Relaxed structures: amorphous Fe67B16Si12Ta5

A learned potential made each cell by melting and quenching, and DFT then relaxed it at 0 K.

A cell of the glass, with its volume free (B15Fe65Si12Ta5), relaxed in r2SCAN:
97
Lattice="10.2483 0 0 0 10.2483 0 0 0 10.2483" pbc="T T T"
Fe 10.111 7.571 0.103
Si 9.121 9.796 0.064
Fe 2.419 1.733 0.157
Fe 8.125 2.065 0.178
Fe 6.864 10.16 0.198
Ta 3.47 4.019 0.328
Ta 0.38 3.6 0.507
Fe 5.423 8.096 0.481
Fe 6.287 3.938 0.684
Si 6.83 6.226 0.859
Fe 3.444 6.756 0.887
Fe 1.102 9.91 0.937
B 1.407 6.574 0.962
B 5.255 0.163 1.443
Fe 8.015 8.057 1.528
Fe 0.128 1.558 2.024
Si 4.348 2.053 1.976
Fe 9.897 5.929 2.032
B 9.934 8.678 1.961
Si 3.682 8.852 2.035
Si 8.38 3.594 2.052
Fe 4.928 5.488 2.14
Fe 6.808 1.648 2.221
B 6.65 9.674 2.245
Fe 8.652 0.003 2.293
Fe 2.118 2.731 2.271
Fe 2.104 5.245 2.358
Fe 1.528 7.939 2.397
Fe 2.547 0.517 2.757
B 3.707 3.951 2.873
Fe 6.079 7.681 2.874
Fe 7.634 5.622 3.139
Fe 0.105 3.834 3.438
Fe 5.864 3.801 3.388
Fe 5.054 0.007 3.488
Fe 3.747 7.026 3.57
Fe 9.217 7.737 3.748
Fe 0.371 9.719 3.783
B 2.296 3.672 3.994
B 5.643 5.882 4.147
Si 9.26 1.524 4.152
Fe 3.92 2.338 4.237
Fe 1.382 6.518 4.311
Si 6.242 1.767 4.466
Fe 8.021 3.47 4.499
Fe 2.691 8.992 4.499
Ta 7.513 9.679 4.506
Fe 1.411 1.676 4.608
Fe 3.696 5.014 4.867
Fe 7.153 7.101 5.018
Si 5.107 8.501 4.981
B 1.251 4.454 5.053
B 6.857 4.986 5.096
Ta 9.374 5.623 5.465
Fe 3.451 0.638 5.814
B 1.483 10.066 5.788
Fe 0.769 8.061 6.023
Fe 10.164 3.034 6.095
Fe 5.51 3.259 6.141
Fe 9.763 0.263 6.156
Fe 7.879 1.789 6.162
Fe 2.794 3.177 6.25
Fe 3.305 7.174 6.183
Fe 5.775 0.477 6.316
Fe 5.451 5.799 6.501
Si 8.731 8.332 6.525
Fe 1.492 5.399 6.763
Fe 6.333 8.227 6.927
B 4.481 9.108 6.897
B 7.636 6.515 7.029
Fe 7.607 4.264 7.065
Fe 1.367 1.266 7.349
Fe 2.643 9.361 7.52
Fe 9.686 6.678 7.937
Fe 8.091 0.098 8.024
Si 10.02 4.471 8.05
Si 1.763 7.282 8.005
Fe 3.87 1.648 8.185
Si 6.483 1.898 8.15
Fe 8.958 2.51 8.212
Fe 3.467 5.462 8.221
Fe 0.184 9.171 8.417
Fe 1.827 3.34 8.478
Fe 5.118 3.817 8.465
Fe 4.425 7.653 8.551
Fe 5.542 9.859 8.553
Fe 6.425 5.821 8.711
B 7.204 3.705 9.081
Ta 7.758 7.904 9.077
B 1.959 0.103 9.156
Fe 0.193 1.25 9.495
Fe 1.268 5.592 9.526
Fe 8.569 5.052 9.946
Fe 2.207 8.27 9.947
B 4.913 5.766 10.049
Fe 5.299 1.79 10.219
Fe 3.8 10.026 10.189

A cell of the glass, with its volume free (B17Fe69Si12Ta5), relaxed in r2SCAN:
103
Lattice="10.4307 0 0 0 10.4307 0 0 0 10.4307" pbc="T T T"
B 5.176 6.213 0.033
Fe 6.312 1.929 0.295
Fe 2.913 9.22 0.258
Fe 2.359 3.98 0.406
Fe 3.12 6.527 0.516
Fe 9.929 1.122 0.633
B 4.304 4.821 0.606
Fe 7.488 9.872 0.682
Fe 6.607 7.641 0.773
Fe 4.076 1.349 0.873
Fe 1.785 1.379 0.885
Fe 8.224 5.656 0.86
Si 0.695 9.65 1.342
Fe 10.278 3.429 1.5
Si 0.72 5.715 1.583
Fe 9.503 7.699 1.848
Fe 5.311 9.936 1.892
Fe 8.105 1.658 2.01
Fe 4.827 3.355 1.98
Fe 5.575 5.788 2.123
Fe 7.214 3.871 2.162
Si 4.077 7.888 2.187
Fe 1.738 7.674 2.252
B 7.627 8.673 2.409
B 6.095 1.703 2.462
Si 2.614 2.816 2.515
B 7.548 6.817 2.535
Fe 2.822 10.028 2.529
Fe 3.118 5.285 2.573
Fe 9.115 10.028 2.662
B 9.116 3.06 3.158
Fe 9.065 5.292 3.223
Ta 0.555 1.281 3.303
Fe 6.041 7.985 3.348
Fe 0.951 4.237 3.541
B 10.375 7.032 3.71
Ta 4.337 1.4 3.915
Fe 0.711 9.042 3.864
B 2.765 8.408 3.966
Ta 6.973 0.011 4.071
B 8.742 1.572 4.052
Fe 8.478 7.856 4.243
Fe 6.967 2.807 4.262
Fe 4.919 4.237 4.303
Fe 6.905 5.824 4.363
Fe 1.81 6.581 4.433
Fe 4.349 6.699 4.521
B 2.874 4.677 4.611
Fe 4.507 9.339 4.609
B 2.503 10.259 4.551
Fe 2.191 2.441 4.843
Fe 9.867 3.112 5.069
Fe 9.365 10.349 5.109
Fe 9.865 5.705 5.419
Fe 6.391 8.054 5.767
Si 7.957 4.286 5.925
Fe 1.343 4.359 5.947
Fe 10.237 8.017 5.911
Fe 2.77 8.422 6.09
Si 1.047 10.073 6.067
Fe 5.806 1.372 6.188
Fe 8.274 1.797 6.297
B 8.3 8.722 6.292
Fe 3.272 0.644 6.408
Fe 3.436 5.641 6.423
Fe 5.807 5.243 6.522
B 7.369 10.206 6.535
Ta 3.772 3.173 6.633
Si 1.431 6.558 6.679
Fe 8.059 6.606 6.904
Ta 0.853 1.99 7.025
Si 4.729 7.352 7.25
Fe 5.219 9.755 7.266
Fe 9.43 10.142 7.416
Fe 9.667 3.868 7.634
B 9.206 8.158 7.829
Fe 6.89 3.325 7.923
Fe 0.882 8.609 8.089
Fe 10.279 6.349 8.176
Fe 1.763 4.45 8.256
Fe 7.115 8.719 8.323
Si 3.108 9.537 8.314
Fe 7.151 0.744 8.451
Fe 9.282 1.624 8.646
Fe 2.649 7.06 8.555
Fe 5.064 1.974 8.655
Fe 4.152 5.038 8.812
Fe 6.381 6.41 8.808
Si 8.216 5.12 8.898
Fe 2.814 2.296 9.031
Fe 1.205 0.248 9.314
Fe 4.696 8.011 9.546
Si 0.588 2.752 9.646
Fe 8.662 7.318 9.677
B 1.585 5.835 9.794
Fe 9.397 9.596 9.765
Si 5.388 10.207 9.819
Fe 10.248 4.924 10.032
Fe 6.246 4.36 10.242
B 8.132 1.131 10.262
B 4.405 3.215 10.268
Fe 8.462 3.189 10.26
Fe 0.722 7.661 10.331

A cell of the glass, with its volume free (B15Fe65Si12Ta5), relaxed in r2SCAN:
97
Lattice="10.2541 0 0 0 10.2541 0 0 0 10.2541" pbc="T T T"
Fe 5.72 7.882 0.041
Fe 4.178 4.39 0.177
Fe 7.53 9.439 0.213
Si 1.149 7.053 0.302
Fe 9.579 0.642 0.605
Fe 6.386 3.062 0.597
B 7.682 4.735 0.597
Fe 3.422 6.794 0.554
Si 3.907 9.243 0.749
B 7.361 1.108 0.91
Fe 8.869 2.934 0.944
Fe 1.519 4.607 0.917
Fe 9.707 8.449 1.003
Fe 1.875 0.07 1.137
Fe 4.022 1.49 1.381
Fe 1.06 2.321 1.48
B 2.978 3.301 1.712
Fe 6.097 5.717 1.664
Fe 9.008 5.876 1.815
Fe 5.887 9.851 1.848
Si 7.383 7.804 1.964
Si 3.714 5.57 2.447
Fe 2.277 8.324 2.389
Fe 1.083 6.316 2.523
Fe 4.829 7.763 2.491
Fe 8.24 10.109 2.54
Fe 4.878 3.519 2.638
Fe 6.559 1.763 2.686
Fe 7.583 3.984 2.67
Si 10.154 4.105 2.914
Si 0.362 10.062 2.874
Fe 9.401 1.868 3.347
Fe 9.49 7.851 3.33
Fe 3.948 9.942 3.285
Fe 2.22 4.182 3.55
Ta 2.436 1.627 3.57
B 5.882 0.093 3.869
B 6.152 4.949 3.873
Fe 7.782 6.264 4.144
Fe 7.128 8.609 4.15
Fe 2.673 6.52 4.352
B 3.627 8.254 4.441
Fe 5.287 6.7 4.464
Fe 1.461 8.704 4.562
Si 6.278 3.074 4.673
Fe 0.151 5.802 4.687
Fe 8.491 3.967 4.875
Fe 9.169 9.696 4.876
Fe 7.324 0.968 4.987
Fe 4.297 4.47 4.962
Fe 4.611 1.426 5.081
Fe 0.617 3.25 5.09
Fe 0.646 0.841 5.312
B 10.091 7.805 5.29
B 9.153 2.074 5.446
B 2.819 3.129 5.436
Fe 5.253 9.084 5.433
B 6.651 7.414 5.816
B 2.458 1.589 5.955
Si 2.136 5.008 6.04
Ta 2.972 9.678 6.342
Fe 3.833 6.931 6.446
B 5.289 2.973 6.502
Ta 6.515 5.102 6.477
Fe 8.662 7.148 6.484
Fe 1.244 7.051 6.622
Fe 7.395 9.284 6.668
Fe 7.57 2.668 6.798
Fe 0.234 9.12 6.918
Ta 9.735 4.701 7.116
Fe 5.915 0.831 7.211
Fe 9.175 0.956 7.153
Fe 1.663 3.11 7.285
Fe 3.773 1.843 7.582
Fe 4.054 4.323 7.601
Fe 1.265 0.959 7.8
Fe 6.561 7.422 7.958
B 8.039 5.908 8.139
Fe 4.685 8.98 8.225
Si 5.743 2.954 8.578
Fe 10.002 7.126 8.596
Fe 2.467 8.019 8.645
Fe 8.778 9.177 8.604
B 6.658 9.584 8.637
Ta 1.95 5.315 8.717
Si 4.379 6.475 8.702
Fe 8.001 3.825 8.877
Fe 7.744 1.367 9.09
Fe 2.978 0.204 9.246
Fe 0.059 2.822 9.163
Fe 6.241 5.286 9.32
Si 0.714 9.398 9.375
Fe 5.43 0.709 9.799
Fe 2.629 2.638 9.774
B 1.139 1.218 9.875
Si 9.78 5.066 9.869
Fe 8.031 6.841 10.1

A cell of the glass, with its volume free (B17Fe69Si12Ta5), relaxed in r2SCAN:
103
Lattice="10.4128 0 0 0 10.4128 0 0 0 10.4128" pbc="T T T"
Fe 1.465 1.416 0.215
Fe 4.208 6.808 0.206
Fe 7.749 9.978 0.157
Fe 1.831 9.379 0.322
Si 6.221 8.037 0.504
Fe 5.654 0.697 0.605
Si 3.847 2.325 0.632
Fe 0.235 5.607 0.642
B 2.494 5.647 0.701
Fe 8.35 3.55 0.794
Fe 1.957 3.697 0.822
Fe 8.446 7.588 0.847
Fe 6.387 5.639 1.07
Fe 4.149 9.17 1.143
Fe 6.085 3.066 1.328
Si 10.349 2.548 1.623
Fe 0.073 0.143 1.732
Fe 0.282 7.885 1.687
Fe 8.142 1.242 1.828
Si 8.603 5.552 1.875
Fe 2.843 0.558 1.982
Fe 2.631 7.382 1.959
Ta 4.139 4.8 2.285
Si 8.653 9.236 2.374
Fe 6.242 9.547 2.382
B 6.313 1.107 2.591
Fe 5.016 7.332 2.65
B 1.645 9.321 2.595
Fe 1.54 5.283 2.751
Fe 4.546 1.889 2.878
Si 2.352 2.865 3.008
Fe 7.309 7.204 3.046
Fe 9.764 4.18 3.338
Fe 6.874 4.747 3.295
Fe 9.684 6.618 3.625
Fe 1.279 0.762 3.788
Fe 7.005 2.48 3.796
B 3.365 6.636 3.791
Fe 3.643 9.42 3.778
Fe 9.499 1.79 3.863
Si 1.444 7.577 3.985
Fe 10.205 9.315 4.084
Fe 7.827 0.019 4.172
Si 6.097 8.799 4.589
Fe 5.578 0.677 4.681
Si 4.957 3.317 4.702
B 8.36 3.628 4.668
Fe 2.912 4.699 4.674
B 0.684 5.313 4.712
Fe 5.093 5.698 4.719
B 4.486 7.674 4.736
Fe 1.057 3.185 4.927
Fe 3.253 1.472 4.961
Si 7.735 5.962 5.091
Fe 8.245 8.161 5.12
Fe 2.944 7.229 5.876
B 9.102 9.938 5.859
Fe 6.831 4.056 5.987
Fe 9.572 4.593 6
Fe 0.004 7.039 5.971
Fe 0.172 1.169 6.114
Ta 1.335 9.393 6.062
Ta 8.087 1.729 6.176
Fe 4.337 9.544 6.408
B 3.929 5.458 6.51
Fe 1.696 5.272 6.572
Fe 3.365 3.389 6.735
Ta 5.811 7.16 6.684
Fe 6.928 9.752 6.691
Fe 5.488 1.992 6.77
B 8.919 8.449 6.936
Si 2.918 0.991 7.203
Fe 0.751 3.219 7.382
Fe 8.293 6.376 7.367
B 1.629 7.097 7.578
Fe 5.323 4.519 7.82
Fe 9.165 10.242 7.919
B 5.268 0.296 7.961
B 9.663 1.871 8.003
Fe 2.59 8.943 8.072
Fe 3.705 6.748 8.236
Fe 0.083 8.229 8.188
Ta 8.053 3.59 8.319
Fe 10.358 5.639 8.322
Fe 0.958 0.572 8.484
Fe 7.127 0.838 8.6
Fe 7.862 8.262 8.84
Fe 5.323 8.847 8.825
Fe 2.737 2.605 8.937
Fe 2.171 4.947 9.048
Fe 6.198 6.331 9.134
Fe 5.442 2.438 9.226
Fe 3.654 0.28 9.487
Fe 0.071 3.459 9.652
B 3.44 8.474 9.747
Fe 1.67 7.189 9.806
B 9.869 7.178 9.812
B 6.483 4.278 9.889
Fe 8.399 5.593 9.87
Fe 9.303 1.418 9.999
Fe 4.376 4.512 10.102
Si 9.963 9.415 10.083
B 7.309 1.929 10.303
